Relaxed point defects in Se5Ca6As2Ga2 (R3m)

Each is one defect in a periodic cell, named by the atoms that it adds and removes. Nearby atoms may have rearranged, and its site needn't be the most stable one. Unless it was free, the lattice is the bulk crystal's, which may come from another functional.

One Se vacancy (As14Ca42Ga14Se34), relaxed in r2SCAN+rVV10:
104
Lattice="-10.2719 -3.5583 0 8.2175 -7.1166 0 2.0544 1.1861 25.471" pbc="T T T"
Ca -2.054 -8.303 1.693
Ca 2.054 -8.303 1.694
Ca -8.218 -4.745 1.693
Ca -4.108 -4.744 1.694
Ca 0 -4.744 1.693
Ca 4.109 -4.744 1.693
Ca -2.055 -1.186 1.694
Se 0 -9.489 3.429
Se -6.163 -5.93 3.429
Se -2.054 -5.93 3.429
Se 2.054 -5.931 3.429
Se 6.163 -5.93 3.429
Se -4.109 -2.372 3.429
Se 0 -2.372 3.429
Ca -4.109 -7.117 5.149
Ca 0 -7.117 5.149
Ca 4.109 -7.116 5.149
Ca -6.163 -3.558 5.149
Ca -2.054 -3.558 5.149
Ca 2.055 -3.558 5.149
Ca 0 0 5.149
Se -2.054 -8.302 6.885
Se 2.054 -8.303 6.885
Se -4.109 -4.745 6.886
Se 0 -4.745 6.885
Se 4.108 -4.744 6.886
Se -2.054 -1.186 6.885
Se 2.055 -1.186 6.886
Ca 0 -9.488 8.6
Ca -6.163 -5.93 8.6
Ca -2.053 -5.931 8.6
Ca 2.054 -5.931 8.6
Ca 6.163 -5.93 8.599
Ca -4.109 -2.372 8.599
Ca 0 -2.372 8.599
As -4.108 -7.117 10.504
As 0 -7.117 10.507
As 4.108 -7.117 10.502
As -6.163 -3.557 10.504
As -2.053 -3.559 10.502
As 2.054 -3.559 10.504
As 0 0.001 10.502
Ga -2.055 -8.302 11.465
Ga 2.054 -8.303 11.465
Ga -4.108 -4.744 11.46
Ga 0 -4.744 11.465
Ga 4.109 -4.745 11.459
Ga -2.054 -1.186 11.452
Ga 2.054 -1.186 11.46
As -2.056 -8.297 13.878
As 2.05 -8.307 13.878
As -4.107 -4.742 13.873
As 0.006 -4.746 13.878
As 4.11 -4.747 13.873
As -2.054 -1.186 13.863
As 2.052 -1.185 13.873
Ga -0.016 -9.494 14.816
Ga -2.051 -5.914 14.816
Ga 2.067 -5.941 14.816
Ga 6.164 -5.936 14.808
Ga -4.105 -2.368 14.808
Ga -0.006 -2.371 14.808
Ga 4.109 -2.372 14.805
Ca 0 -7.116 16.823
Ca -6.167 -3.557 16.821
Ca 2.055 -3.563 16.821
Ca 6.166 -3.555 16.821
Ca 4.145 -7.137 16.855
Ca -2.055 -3.517 16.855
Ca -0.036 -0.021 16.855
Se -2.058 -8.313 18.546
Se 2.065 -8.301 18.546
Se 4.116 -4.752 18.545
Se -4.106 -4.734 18.545
Se -0.007 -4.736 18.546
Se 2.044 -1.189 18.545
Ca 6.164 -5.955 20.246
Ca -4.088 -2.359 20.246
Ca -0.022 -2.36 20.246
Ca 0.004 -9.49 20.261
Ca -2.057 -5.933 20.261
Ca 2.053 -5.927 20.261
Ca 4.109 -2.372 20.26
Se 0 -7.117 21.994
Se 4.112 -7.118 21.987
Se -6.151 -3.553 21.985
Se -2.055 -3.555 21.987
Se 2.044 -3.551 21.985
Se 6.162 -3.571 21.985
Se -0.003 -0.002 21.987
Ca 2.056 -8.304 23.71
Ca -4.108 -4.748 23.707
Ca 0 -4.743 23.71
Ca 4.106 -4.743 23.707
Ca 8.216 -4.745 23.71
Ca -2.054 -1.186 23.713
Ca 2.057 -1.184 23.707
Se -2.055 -5.93 25.444
Se 2.055 -5.93 25.444
Se 6.162 -5.93 25.445
Se -8.217 -2.372 25.444
Se -4.108 -2.374 25.445
Se 0.001 -2.371 25.445
Se 4.109 -2.372 25.443
